Relaxed crystal structures

MgIr2B2 (Fddd), relaxed in r2SCAN:
{"group": "Fddd", "origin": 2, "cell": {"a": 5.241, "b": 9.266, "c": 11.28}, "sites": [["Mg", "8a", 0.125, 0.125, 0.125], ["Ir", "16g", 0.125, 0.125, 0.5009], ["B", "16f", 0.125, 0.4488, 0.125]]}

LiAg3In (P21/m), relaxed in r2SCAN:
{"group": "P2_1/m", "cell": {"a": 4.97, "b": 4.779, "c": 7.793, "beta": 108.08}, "sites": [["Li", "2e", 0.0855, 0.25, 0.2949], ["Ag", "2e", 0.4771, 0.25, 0.1015], ["Ag", "2e", 0.6785, 0.25, 0.4978], ["Ag", "2e", 0.88, 0.25, 0.8996], ["In", "2e", 0.2798, 0.25, 0.7024]]}

LiAg3In (R-3m), relaxed in r2SCAN:
{"group": "R-3m", "cell": {"a": 4.639, "c": 28.485}, "sites": [["Ag", "3a", 0, 0, 0], ["Ag", "6c", 0, 0, 0.1039], ["Li", "6c", 0, 0, 0.2008], ["Ag", "6c", 0, 0, 0.3007], ["In", "6c", 0, 0, 0.4025], ["Ag", "3b", 0, 0, 0.5]]}

La2Ir2Cu (Immm), relaxed in r2SCAN:
{"group": "Immm", "cell": {"a": 4.317, "b": 5.818, "c": 8.516}, "sites": [["La", "4i", 0, 0, 0.3042], ["Ir", "4g", 0, 0.247, 0], ["Cu", "2b", 0, 0.5, 0.5]]}
